Relaxed structures: GaAs/Al0.1875Ga0.8125As0.9375Sb0.0625 on AlAs0.875P0.125(001)

Each layer is strained to the substrate's lattice, and an alloy is one quasirandom cell.

Bulk Al0.1875Ga0.8125As0.9375Sb0.0625, strained in its (001) plane (3 Al, 15 As, 13 Ga and 1 Sb atoms), relaxed in r2SCAN+rVV10:
32
Lattice="7.9762 0 0 0 7.9762 0 0 0 11.4442" pbc="T T T"
Al 0.102 0 0.624
Ga 3.907 0.001 0.641
Ga 0 3.985 0.718
Ga 3.987 3.985 0.718
Sb 5.988 0.003 2.147
As 1.994 3.99 2.146
As 1.993 7.973 2.147
As 5.981 3.989 2.153
Ga 1.994 1.998 3.574
Al 1.995 5.978 3.577
Ga 5.979 2.081 3.657
Ga 5.979 5.9 3.66
As 0.015 2.01 5.032
As 3.971 2.011 5.033
As 0.017 5.967 5.033
As 3.968 5.965 5.035
Ga 3.989 0.002 6.44
Ga 7.974 0.002 6.441
Ga 0.012 3.987 6.462
Ga 3.975 3.986 6.461
As 1.994 0 7.868
As 5.981 0.001 7.869
As 1.995 3.991 7.865
As 5.98 3.986 7.869
Ga 1.995 2.013 9.269
Ga 5.98 1.995 9.294
Al 1.994 5.967 9.273
Ga 5.979 5.98 9.296
As 0.014 2.013 10.698
As 3.973 2.01 10.702
As 0.015 5.96 10.7
As 3.971 5.963 10.704

A superlattice of the two layers (5 Al, 46 As, 43 Ga and 2 Sb atoms), relaxed in r2SCAN:
96
Lattice="7.9762 0 0 0 7.9762 0 0 0 34.1508" pbc="T T T"
Ga 0 0 0.695
Ga 3.988 -0.001 0.695
Ga 0.022 3.988 0.731
Ga 3.965 3.988 0.734
As 1.994 0 2.116
As 5.982 0.001 2.111
As 5.982 3.986 2.119
As 1.993 3.988 2.162
Ga 1.994 1.985 3.547
Ga 5.982 1.993 3.533
Ga 1.994 5.991 3.548
Ga 5.982 5.983 3.531
As 3.991 1.99 4.953
As 7.972 1.99 4.954
As 3.991 5.985 4.953
As 7.972 5.985 4.953
Ga 3.99 0 6.368
Ga 7.974 0 6.368
Ga 3.989 3.988 6.364
Ga 7.975 3.988 6.364
As 1.994 0 7.779
As 5.982 0 7.779
As 1.994 3.988 7.779
As 5.982 3.988 7.779
Ga 1.993 1.993 9.194
Ga 5.982 1.992 9.19
Ga 1.993 5.983 9.194
Ga 5.982 5.985 9.19
As 3.991 1.99 10.604
As 7.972 1.99 10.605
As 3.991 5.987 10.604
As 7.972 5.986 10.605
Ga 3.989 0 12.026
Ga 7.975 0 12.027
Ga 3.997 3.988 12.006
Ga 7.967 3.988 12.009
As 1.994 0 13.442
As 5.982 0 13.448
As 1.996 3.989 13.392
As 5.98 3.988 13.439
Ga 1.995 2.023 14.824
Ga 1.995 5.954 14.824
Ga 5.98 1.997 14.861
Ga 5.98 5.979 14.862
As 0.018 2.019 16.256
As 3.969 2.015 16.26
As 0.02 5.958 16.258
As 3.968 5.961 16.261
Al 0.108 0.002 17.619
Ga 3.902 0.001 17.636
Ga 0.004 3.987 17.719
Ga 3.984 3.986 17.719
Sb 5.989 0.002 19.135
As 1.994 3.991 19.146
As 5.981 3.991 19.149
As 1.993 7.973 19.144
Ga 1.994 1.998 20.569
Ga 5.979 2.08 20.647
Al 1.995 5.979 20.572
Ga 5.979 5.901 20.652
As 0.014 2.009 22.022
As 3.972 2.01 22.023
As 0.018 5.967 22.024
As 3.969 5.966 22.025
Ga 3.989 0.001 23.429
Ga 7.974 0.002 23.429
Ga 0.012 3.987 23.449
Ga 3.976 3.986 23.449
As 1.994 0 24.854
As 5.982 0.001 24.855
As 1.996 3.993 24.852
As 5.981 3.986 24.855
Ga 1.995 2.013 26.253
Ga 5.98 1.995 26.277
Al 1.994 5.968 26.259
Ga 5.98 5.981 26.279
As 0.014 2.011 27.68
As 3.973 2.008 27.684
As 0.016 5.961 27.681
As 3.972 5.964 27.685
Al 0.101 -0.001 29.048
Ga 3.909 0 29.067
Ga 0 3.984 29.14
Ga 3.988 3.985 29.139
Sb 5.99 0.003 30.574
As 1.995 3.99 30.563
As 5.981 3.989 30.573
As 1.993 7.972 30.567
Ga 1.995 1.999 31.988
Al 1.995 5.976 31.991
Ga 5.979 2.084 32.079
Ga 5.979 5.896 32.08
As 0.02 2.013 33.448
As 0.022 5.962 33.447
As 3.964 5.96 33.45
As 3.965 2.014 33.45
